Relaxed structures from a DFT study of a free-standing (101) film of 8 cation layers cut from tetragonal (P42/nmc) ZrO2; indexed on a 3.6 × 3.6 × 5.2 Å cell, with 4 × (O replaced by 2 F) on each face per 45 Å² cell

They can include metastable forms, forms that only their symmetry keeps from distorting, and reference structures, such as a clean host or a free molecule. Many lattices were held, and may come from another functional. Learned potentials proposed many of the starting structures, and made any amorphous part.

A film (16 F, 56 O and 32 Zr atoms), relaxed in r2SCAN+rVV10:
104
Lattice="7.1895 0 0 3.5947 6.3247 0 0 0 39.6" pbc="T T F"
F 5.308 1.32 7.003
F 7.994 4.478 7.679
F 3 2.907 8.013
F 7.737 1.724 8.104
F 3.392 0.384 8.348
F 10.302 5.802 8.408
Zr 5.535 1.321 8.86
O 5.662 3.437 8.866
Zr 3.873 4.188 9.393
Zr 7.186 4.801 9.377
Zr 1.993 1.499 9.485
F 8.852 3.538 9.919
O 5.371 5.823 10.027
O 3.883 2.157 10.15
F 7.085 1.532 10.347
O 8.597 6.063 10.299
O 6.863 4.162 11.375
O 3.617 4.445 11.389
O 1.894 1.598 11.685
O 5.425 1.608 12.273
Zr 5.433 5.611 12.291
Zr 9.057 5.79 12.339
Zr 3.664 2.549 12.405
Zr 7.281 2.456 12.444
O 3.576 0.034 12.981
O 0.114 0.187 12.978
O 8.949 3.823 13.174
O 5.206 3.888 13.356
O 3.458 2.295 14.436
O 7.195 2.381 14.468
O 9.029 5.948 14.723
O 5.408 5.948 14.875
Zr 9.004 3.64 15.298
Zr 3.631 0.451 15.353
Zr 7.219 0.478 15.376
Zr 5.412 3.686 15.391
O 3.582 4.474 15.949
O 7.226 4.502 15.945
O 5.365 1.779 16.223
O 1.74 1.806 16.27
O 3.588 0.324 17.421
O 7.158 0.31 17.428
O 5.398 3.931 17.712
O 8.99 3.922 17.759
Zr 1.791 1.628 18.313
Zr 5.388 1.612 18.304
Zr 3.593 4.764 18.333
Zr 7.201 4.776 18.324
O 3.598 2.466 18.907
O 7.176 2.465 18.903
O 5.383 6.069 19.206
O 8.972 6.073 19.213
O 3.59 4.61 20.394
O 7.191 4.606 20.387
O 1.782 1.888 20.693
O 5.393 1.889 20.698
Zr 3.589 2.726 21.287
Zr 7.182 2.742 21.296
Zr 5.383 5.915 21.268
Zr 8.964 5.902 21.276
O 3.58 0.433 21.842
O 7.172 0.424 21.888
O 5.41 4.045 22.172
O 8.98 4.03 22.18
O 3.64 2.549 23.33
O 7.204 2.576 23.377
O 5.391 6.206 23.651
O 8.938 6.177 23.655
Zr 7.156 0.669 24.209
Zr 5.348 3.877 24.224
Zr 8.937 3.903 24.248
Zr 3.565 0.715 24.303
O 3.565 4.731 24.726
O 7.134 4.732 24.877
O 5.373 1.974 25.132
O 1.922 2.061 25.165
O 7.362 0.468 26.244
O 3.619 0.531 26.427
O 5.265 4.168 26.622
O 8.991 4.321 26.619
Zr 1.715 1.806 27.196
Zr 5.288 1.899 27.157
O 7.144 2.747 27.328
Zr 7.105 4.89 27.262
Zr 3.54 5.068 27.308
O 3.485 2.757 27.915
O 5.706 0.193 28.225
O 5.357 6.233 28.211
F 5.483 2.823 29.253
O 7.566 4.616 29.302
O 1.496 2.198 29.451
O 3.603 4.856 29.573
F 3.716 0.817 29.681
Zr 3.387 2.856 30.115
Zr 1.507 0.167 30.208
Zr 8.978 5.879 30.223
O 6.907 0.918 30.734
Zr 7.033 3.034 30.74
F 5.861 4.877 31.193
F 9.177 3.971 31.252
F 4.833 2.63 31.496
F 2.38 1.447 31.588
F 8.169 6.202 31.921
F 7.261 3.035 32.597

A film (16 F, 56 O and 32 Zr atoms), relaxed in r2SCAN+rVV10:
104
Lattice="7.1895 0 0 3.5947 6.3247 0 0 0 39.6" pbc="T T F"
F 5.577 1.507 7.021
F 1.133 0.894 7.703
F 7.867 3.926 7.7
F 3.005 2.878 7.986
F 3.645 0.25 8.418
F 9.856 5.757 8.54
O 5.517 3.568 8.678
Zr 5.465 1.46 8.892
Zr 1.915 1.512 9.336
Zr 7.102 4.634 9.307
Zr 3.792 4.277 9.363
O 7.141 1.737 9.983
F 8.909 3.631 9.953
O 5.377 5.812 9.963
O 3.89 2.248 10.144
F 8.416 6.056 10.516
O 6.728 4.08 11.288
O 3.57 4.581 11.365
O 1.947 1.516 11.661
Zr 5.469 5.626 12.167
O 5.424 1.578 12.26
Zr 7.332 2.384 12.305
Zr 3.677 2.633 12.352
Zr 9.146 5.788 12.545
O 0.21 0.23 13.042
O 8.959 3.774 13.089
O 7.179 6.135 13.074
O 5.051 3.965 13.356
O 3.357 2.178 14.332
O 7.158 2.433 14.378
O 9.107 5.914 14.687
O 5.408 5.91 15.073
Zr 3.663 0.412 15.332
Zr 9.031 3.594 15.25
Zr 7.265 0.566 15.366
Zr 5.465 3.718 15.369
O 7.3 4.503 15.932
O 3.576 4.333 15.973
O 5.359 1.768 16.164
O 1.664 1.839 16.272
O 3.577 0.336 17.4
O 7.12 0.281 17.395
O 5.437 3.919 17.679
O 8.994 3.896 17.821
Zr 1.81 1.634 18.329
Zr 5.401 1.598 18.268
Zr 3.616 4.74 18.299
Zr 7.222 4.783 18.318
O 7.174 2.432 18.903
O 3.627 2.46 18.89
O 5.377 6.06 19.184
O 8.951 6.08 19.201
O 3.59 4.604 20.372
O 7.184 4.597 20.374
O 1.797 1.887 20.661
O 5.397 1.876 20.701
Zr 3.601 2.727 21.274
Zr 7.187 2.73 21.276
Zr 5.388 5.9 21.251
Zr 8.971 5.9 21.26
O 3.58 0.421 21.834
O 7.185 0.419 21.867
O 5.405 4.035 22.156
O 8.982 4.023 22.161
O 3.634 2.545 23.317
O 7.204 2.568 23.357
O 5.394 6.188 23.638
O 8.95 6.171 23.635
Zr 7.167 0.666 24.194
Zr 5.356 3.871 24.212
Zr 8.948 3.891 24.227
Zr 3.572 0.703 24.28
O 3.57 4.72 24.726
O 7.146 4.722 24.855
O 1.912 2.042 25.14
O 5.374 1.967 25.112
O 7.351 0.465 26.231
O 3.622 0.52 26.401
O 5.277 4.161 26.602
O 8.997 4.294 26.605
Zr 5.298 1.882 27.137
Zr 1.721 1.801 27.175
Zr 7.117 4.882 27.246
O 7.147 2.736 27.316
Zr 3.547 5.055 27.28
O 3.495 2.741 27.892
O 5.696 0.168 28.2
O 5.36 6.226 28.188
F 5.488 2.803 29.236
O 7.564 4.603 29.287
O 1.503 2.188 29.43
O 3.608 4.842 29.549
F 3.72 0.803 29.663
Zr 3.393 2.843 30.094
Zr 1.513 0.153 30.185
Zr 8.983 5.864 30.202
O 6.912 0.904 30.708
Zr 7.037 3.021 30.722
F 9.184 3.959 31.232
F 5.86 4.863 31.176
F 4.837 2.615 31.478
F 2.382 1.434 31.567
F 8.174 6.188 31.899
F 7.267 3.022 32.579

A film (16 F, 56 O and 32 Zr atoms), relaxed in r2SCAN+rVV10:
104
Lattice="7.1895 0 0 3.5947 6.3247 0 0 0 39.7" pbc="T T F"
F 1.719 1.33 7.022
F 4.407 4.487 7.702
F 6.598 2.917 8.033
F 4.147 1.734 8.124
F 6.994 0.393 8.368
F 6.712 5.812 8.427
Zr 1.945 1.329 8.879
O 2.072 3.446 8.884
Zr 7.473 4.197 9.411
Zr 3.596 4.809 9.399
Zr 5.593 1.507 9.504
F 5.262 3.545 9.941
O 8.971 5.832 10.045
O 7.485 2.167 10.169
O 5.006 6.072 10.32
F 3.495 1.539 10.366
O 3.266 4.166 11.393
O 7.216 4.457 11.407
O 5.497 1.604 11.703
O 1.835 1.617 12.295
Zr 9.034 5.619 12.309
Zr 7.265 2.56 12.423
Zr 5.471 5.799 12.359
Zr 3.694 2.462 12.461
O 7.177 0.034 13.003
O 3.717 0.197 12.998
O 5.359 3.831 13.189
O 8.798 3.898 13.377
O 7.051 2.298 14.451
O 3.603 2.391 14.485
O 5.443 5.954 14.74
O 9.009 5.954 14.899
Zr 5.417 3.646 15.314
Zr 3.632 0.487 15.395
Zr 7.234 0.456 15.369
Zr 9.016 3.694 15.411
O 3.64 4.511 15.962
O 7.183 4.476 15.97
O 1.772 1.785 16.239
O 5.334 1.814 16.288
O 3.564 0.315 17.444
O 7.186 0.331 17.438
O 9.002 3.935 17.728
O 5.4 3.925 17.779
Zr 1.8 1.615 18.32
Zr 5.395 1.635 18.33
Zr 3.613 4.783 18.344
Zr 7.195 4.768 18.348
O 3.588 2.467 18.925
O 7.201 2.473 18.921
O 5.379 6.077 19.231
O 8.979 6.075 19.221
O 3.588 4.611 20.404
O 7.188 4.614 20.411
O 1.8 1.889 20.718
O 5.39 1.891 20.71
Zr 3.595 2.741 21.311
Zr 7.19 2.733 21.308
Zr 5.386 5.912 21.295
Zr 8.987 5.914 21.281
O 3.593 0.431 21.894
O 7.185 0.429 21.88
O 5.379 4.041 22.19
O 8.996 4.039 22.19
O 3.61 2.572 23.387
O 7.18 2.561 23.352
O 5.379 6.184 23.675
O 8.99 6.19 23.67
Zr 3.59 0.68 24.248
Zr 8.981 3.903 24.242
Zr 7.18 0.702 24.299
Zr 5.382 3.891 24.255
O 7.187 4.729 24.782
O 3.582 4.736 24.854
O 1.752 2.004 25.127
O 5.456 2.013 25.17
O 3.625 0.502 26.305
O 7.188 0.524 26.411
O 5.42 4.246 26.637
O 8.936 4.213 26.661
Zr 1.771 1.869 27.14
Zr 5.387 1.841 27.196
Zr 3.585 4.914 27.322
Zr 7.168 5.038 27.323
O 3.598 2.746 27.401
O 7.17 2.748 27.892
O 1.914 0.07 28.229
O 8.9 6.316 28.299
F 1.984 2.54 29.254
F 5.18 2.577 29.399
O 3.704 4.691 29.408
O 7.032 4.831 29.419
F 7.234 0.918 29.6
Zr 5.416 6.063 30.238
Zr 7.233 2.973 30.259
Zr 9.055 6.078 30.335
O 3.65 0.783 30.637
Zr 3.446 2.973 30.82
O 8.822 4.17 31.066
F 5.676 4.193 31.306
F 1.503 1.689 31.388
F 5.98 1.682 31.456
F 3.706 5.803 31.567
F 3.675 3.002 32.678

A film (16 F, 56 O and 32 Zr atoms), relaxed in r2SCAN+rVV10:
104
Lattice="7.1895 0 0 3.5947 6.3247 0 0 0 39.8" pbc="T T F"
F 1.722 1.31 7.01
F 4.404 4.468 7.688
F 6.598 2.898 8.02
F 4.145 1.716 8.118
F 6.995 0.375 8.355
F 6.708 5.793 8.422
Zr 1.945 1.311 8.868
O 2.072 3.428 8.869
Zr 7.474 4.177 9.401
Zr 3.597 4.789 9.387
Zr 5.595 1.489 9.494
F 5.262 3.527 9.931
O 8.972 5.813 10.033
O 7.485 2.15 10.158
O 5.001 6.054 10.313
F 3.494 1.517 10.359
O 3.26 4.141 11.381
O 7.216 4.439 11.397
O 5.498 1.585 11.693
O 1.833 1.6 12.288
Zr 9.035 5.6 12.297
Zr 7.264 2.544 12.417
Zr 5.471 5.784 12.352
Zr 3.695 2.442 12.455
O 7.176 0.011 12.997
O 3.719 0.181 12.99
O 5.357 3.815 13.181
O 8.794 3.885 13.374
O 7.045 2.278 14.443
O 3.603 2.376 14.48
O 5.444 5.941 14.735
O 9.008 5.94 14.904
Zr 5.416 3.632 15.307
Zr 7.235 0.441 15.369
Zr 3.632 0.474 15.394
Zr 9.017 3.685 15.409
O 3.642 4.497 15.96
O 7.181 4.46 15.967
O 1.77 1.774 16.236
O 5.332 1.806 16.291
O 3.563 0.302 17.443
O 7.186 0.319 17.438
O 9 3.928 17.727
O 5.399 3.917 17.787
Zr 1.799 1.608 18.316
Zr 5.393 1.628 18.334
Zr 3.611 4.772 18.35
Zr 7.194 4.759 18.35
O 3.584 2.458 18.921
O 7.203 2.462 18.925
O 5.379 6.073 19.234
O 8.979 6.067 19.226
O 3.594 4.602 20.41
O 7.185 4.606 20.413
O 1.802 1.88 20.727
O 5.388 1.892 20.713
Zr 3.591 2.734 21.323
Zr 7.193 2.727 21.312
Zr 5.388 5.916 21.295
Zr 8.987 5.907 21.287
O 3.598 0.42 21.905
O 7.182 0.429 21.877
O 5.385 4.034 22.194
O 8.994 4.043 22.199
O 3.581 2.569 23.389
O 7.215 2.557 23.364
O 5.37 6.191 23.675
O 9.004 6.179 23.701
Zr 5.382 3.908 24.236
Zr 3.594 0.672 24.281
Zr 7.188 0.708 24.306
Zr 8.977 3.895 24.265
O 7.168 4.734 24.766
O 3.6 4.713 24.906
O 5.431 2.037 25.143
O 1.776 1.999 25.18
O 3.676 0.487 26.327
O 7.185 0.54 26.395
O 5.434 4.196 26.739
O 8.916 4.242 26.65
Zr 1.742 1.863 27.2
Zr 5.366 1.902 27.158
Zr 3.562 4.94 27.311
Zr 7.19 5.037 27.427
O 3.53 2.752 27.529
O 7.201 2.728 27.93
O 5.369 0.035 28.208
O 1.929 0.055 28.228
F 5.164 2.428 29.35
O 3.579 4.801 29.431
O 7.307 4.859 29.607
F 1.903 2.767 29.82
O 7.267 0.904 30.121
Zr 9.121 6.213 30.197
F 3.522 0.935 30.29
Zr 5.324 5.925 30.278
Zr 7.003 2.929 30.45
Zr 3.666 3.046 30.996
O 5.369 4.092 31.187
F 5.404 1.555 31.57
F 9.621 4.822 31.6
F 1.832 0.395 32.018
F 7.814 3.037 32.144
F 3.328 2.693 32.79

A film (16 F, 56 O and 32 Zr atoms), relaxed in r2SCAN+rVV10:
104
Lattice="7.1895 0 0 3.5947 6.3247 0 0 0 39.8" pbc="T T F"
F 5.581 1.501 7.021
F 1.135 0.904 7.706
F 7.874 3.949 7.697
F 3.006 2.878 7.995
F 3.652 0.255 8.43
F 9.856 5.756 8.551
O 5.525 3.566 8.671
Zr 5.472 1.461 8.892
Zr 1.926 1.507 9.342
Zr 7.105 4.631 9.312
Zr 3.802 4.278 9.367
O 7.147 1.727 9.991
F 8.909 3.627 9.963
O 5.384 5.807 9.96
O 3.903 2.258 10.151
F 8.404 6.05 10.533
O 6.7 4.058 11.29
O 3.574 4.598 11.366
O 1.967 1.501 11.656
Zr 5.477 5.621 12.173
O 5.424 1.577 12.284
Zr 7.35 2.376 12.301
Zr 3.682 2.644 12.358
Zr 9.165 5.795 12.554
O 0.231 0.247 13.055
O 8.965 3.772 13.066
O 7.187 6.081 13.101
O 5.008 3.982 13.389
O 3.297 2.132 14.312
O 7.154 2.466 14.372
O 9.138 5.9 14.693
O 5.406 5.92 15.132
Zr 9.043 3.596 15.229
Zr 3.69 0.399 15.342
Zr 7.272 0.607 15.378
Zr 5.489 3.744 15.397
O 3.578 4.265 16.012
O 7.331 4.522 15.95
O 5.356 1.775 16.152
O 1.61 1.883 16.305
O 7.079 0.265 17.388
O 3.569 0.36 17.408
O 5.462 3.928 17.689
O 8.993 3.907 17.905
Zr 5.41 1.608 18.272
Zr 3.633 4.742 18.315
Zr 1.828 1.667 18.354
Zr 7.231 4.811 18.353
O 7.172 2.416 18.938
O 3.648 2.479 18.904
O 5.367 6.08 19.194
O 8.927 6.114 19.234
O 3.587 4.622 20.387
O 7.163 4.611 20.399
O 1.82 1.907 20.68
O 5.386 1.894 20.75
Zr 7.194 2.731 21.294
Zr 3.605 2.761 21.318
Zr 5.388 5.921 21.264
Zr 8.988 5.934 21.288
O 3.583 0.426 21.898
O 7.199 0.446 21.857
O 5.372 4.055 22.183
O 8.99 4.058 22.185
O 7.21 2.573 23.349
O 3.579 2.585 23.379
O 5.366 6.201 23.677
O 9.005 6.202 23.674
Zr 5.379 3.928 24.227
Zr 8.975 3.908 24.248
Zr 3.59 0.685 24.267
Zr 7.188 0.727 24.295
O 7.171 4.751 24.75
O 3.592 4.729 24.894
O 5.429 2.054 25.132
O 1.772 2.016 25.166
O 3.671 0.503 26.314
O 7.182 0.556 26.383
O 8.911 4.255 26.643
O 5.43 4.215 26.719
Zr 5.363 1.919 27.145
Zr 1.737 1.882 27.187
Zr 3.557 4.956 27.298
Zr 7.184 5.054 27.414
O 3.527 2.768 27.517
O 7.195 2.744 27.916
O 1.923 0.072 28.214
O 5.366 0.052 28.194
F 5.162 2.449 29.338
O 3.574 4.818 29.417
O 7.3 4.876 29.593
F 1.895 2.786 29.809
O 7.263 0.92 30.114
Zr 9.116 6.23 30.182
F 3.517 0.955 30.265
Zr 5.32 5.942 30.264
Zr 6.998 2.946 30.441
Zr 3.66 3.062 30.983
O 5.362 4.11 31.177
F 5.393 1.571 31.554
F 9.606 4.834 31.581
F 1.843 0.413 32.004
F 7.801 3.047 32.139
F 3.323 2.715 32.779

A film (16 F, 56 O and 32 Zr atoms), relaxed in r2SCAN+rVV10:
104
Lattice="7.1895 0 0 3.5947 6.3247 0 0 0 40.1" pbc="T T F"
F 1.706 1.457 7
F 6.446 4.253 7.736
F 4.091 2.891 8.203
F 6.588 1.54 8.344
O 3.514 0.372 8.747
F 4.464 5.741 8.815
Zr 1.692 1.432 8.867
O 8.733 3.511 8.854
Zr 7.186 4.738 9.418
Zr 5.022 1.431 9.621
Zr 3.294 4.235 9.615
F 5.53 3.516 10.078
O 9.032 5.766 10.116
O 3.179 2.305 10.418
F 7.466 1.413 10.565
F 6.003 5.922 10.867
O 7.742 3.969 11.469
O 3.637 4.596 11.597
O 5.202 1.481 11.789
Zr 8.879 5.567 12.386
Zr 7.05 2.379 12.566
Zr 3.504 2.649 12.604
O 1.8 1.548 12.67
Zr 5.183 5.786 12.805
O 6.906 0.252 13.299
O 5.42 3.743 13.283
O 7.207 5.989 13.366
O 9.4 3.987 13.644
O 3.957 2.077 14.53
O 7.232 2.478 14.617
O 5.218 5.859 14.941
O 8.974 5.895 15.437
Zr 5.33 3.577 15.46
Zr 3.487 0.369 15.582
Zr 7.099 0.607 15.618
Zr 8.88 3.738 15.661
O 7.033 4.504 16.216
O 3.612 4.195 16.27
O 1.837 1.753 16.378
O 5.609 1.883 16.556
O 7.303 0.234 17.621
O 3.617 0.348 17.648
O 8.923 3.905 17.935
O 5.374 3.888 18.175
Zr 1.783 1.593 18.516
Zr 5.379 1.64 18.596
Zr 3.557 4.729 18.569
Zr 7.143 4.786 18.588
O 7.212 2.404 19.141
O 3.555 2.444 19.179
O 9.006 6.055 19.444
O 5.427 6.098 19.471
O 7.158 4.562 20.63
O 3.578 4.605 20.656
O 5.431 1.891 20.922
O 1.776 1.93 20.962
Zr 3.609 2.696 21.506
Zr 5.439 5.874 21.513
Zr 9.025 5.93 21.531
Zr 7.205 2.741 21.584
O 3.614 0.447 21.929
O 7.253 0.429 22.165
O 5.371 3.988 22.452
O 8.878 4.099 22.478
O 3.382 2.454 23.546
O 7.151 2.582 23.721
O 5.376 0.135 23.832
O 5.548 6.156 23.885
Zr 7.296 0.598 24.441
Zr 9.079 3.729 24.482
Zr 5.5 3.965 24.518
Zr 3.658 0.758 24.639
O 3.609 4.765 24.666
O 7.363 4.8 25.159
O 1.755 1.858 25.482
O 5.034 2.255 25.569
O 6.779 0.348 26.458
O 5.376 4.667 26.736
O 3.567 0.592 26.816
O 9.271 4.083 26.802
Zr 7.399 4.873 27.296
O 7.188 2.787 27.432
Zr 5.484 1.686 27.496
Zr 1.938 1.955 27.534
Zr 3.704 5.091 27.715
O 3.786 2.852 28.311
O 8.945 6.064 28.503
O 1.247 0.364 28.632
F 6.581 4.736 29.235
F 8.712 2.921 29.536
O 5.809 2.03 29.683
F 3.458 0.817 30.023
O 3.55 4.893 29.984
Zr 5.693 0.1 30.485
Zr 3.965 2.903 30.479
Zr 5.397 5.921 30.683
O 7.444 0.823 31.246
Zr 7.296 2.903 31.233
F 8.119 4.917 31.286
O 5.473 3.963 31.354
F 2.4 2.793 31.757
F 4.897 1.444 31.897
F 2.541 0.081 32.364
F 7.281 2.877 33.1

A film (16 F, 56 O and 32 Zr atoms), relaxed in r2SCAN+rVV10:
104
Lattice="7.1895 0 0 3.5947 6.3247 0 0 0 40.1" pbc="T T F"
F 1.913 1.41 6.978
F 4.354 4.214 7.719
F 6.705 2.853 8.191
F 4.205 1.499 8.342
O 7.297 0.333 8.733
Zr 1.925 1.395 8.846
O 2.07 3.47 8.829
F 6.323 5.696 8.815
Zr 3.615 4.696 9.402
Zr 5.788 1.388 9.606
Zr 7.512 4.196 9.601
F 5.258 3.469 10.075
O 8.961 5.724 10.089
O 7.624 2.271 10.407
F 3.312 1.356 10.564
F 4.765 5.873 10.872
O 3.021 3.915 11.455
O 7.164 4.573 11.577
O 5.608 1.425 11.762
Zr 9.109 5.526 12.375
Zr 3.758 2.339 12.543
Zr 7.288 2.612 12.594
O 1.797 1.508 12.686
Zr 5.633 5.75 12.788
O 5.379 3.703 13.231
O 3.905 0.238 13.285
O 3.593 5.904 13.373
O 8.529 3.967 13.656
O 6.745 1.986 14.491
O 3.559 2.488 14.583
O 5.622 5.787 14.913
Zr 5.473 3.54 15.42
Zr 7.345 0.315 15.548
O 8.996 5.875 15.48
Zr 3.692 0.615 15.609
Zr 9.137 3.731 15.657
O 3.803 4.511 16.198
O 1.76 1.724 16.304
O 7.189 4.039 16.306
O 5.06 1.916 16.602
O 3.33 0.126 17.566
O 7.14 0.364 17.604
O 9.148 3.856 17.906
O 5.398 3.899 18.285
Zr 1.861 1.576 18.468
Zr 7.302 4.657 18.535
Zr 5.506 1.666 18.608
Zr 3.661 4.845 18.615
O 7.312 2.482 19.066
O 3.616 2.276 19.232
O 8.939 6.041 19.4
O 5.169 6.185 19.537
O 7.072 4.567 20.59
O 3.478 4.565 20.672
O 5.541 1.874 20.896
O 1.787 2.011 21.029
Zr 3.69 2.644 21.474
Zr 5.465 5.883 21.529
Zr 9.064 5.953 21.525
Zr 7.249 2.802 21.643
O 3.637 0.47 21.838
O 7.282 0.424 22.2
O 5.343 3.974 22.463
O 8.72 4.225 22.565
O 3.291 2.445 23.514
O 5.373 0.287 23.812
O 7.141 2.61 23.782
O 5.589 6.163 23.871
Zr 7.314 0.602 24.434
Zr 9.08 3.722 24.508
Zr 5.526 4.014 24.536
O 3.601 4.791 24.633
Zr 3.666 0.803 24.68
O 7.394 4.864 25.183
O 1.747 1.845 25.514
O 4.954 2.349 25.611
O 6.724 0.368 26.447
O 5.378 4.755 26.725
O 9.284 4.097 26.807
O 3.573 0.634 26.865
Zr 7.413 4.908 27.306
O 7.181 2.826 27.421
Zr 5.483 1.719 27.508
Zr 1.948 1.992 27.557
Zr 3.705 5.132 27.723
O 3.796 2.907 28.335
O 8.949 6.082 28.522
O 1.214 0.416 28.643
F 6.551 4.784 29.227
F 8.697 2.971 29.539
O 5.813 2.059 29.693
F 3.448 0.862 30.024
O 3.556 4.932 30.009
Zr 5.701 0.134 30.497
Zr 3.975 2.942 30.493
Zr 5.4 5.958 30.696
O 7.449 0.86 31.269
Zr 7.303 2.935 31.254
F 8.108 4.958 31.285
O 5.485 3.997 31.365
F 2.396 2.833 31.762
F 4.895 1.477 31.908
F 2.545 0.116 32.379
F 7.289 2.92 33.122
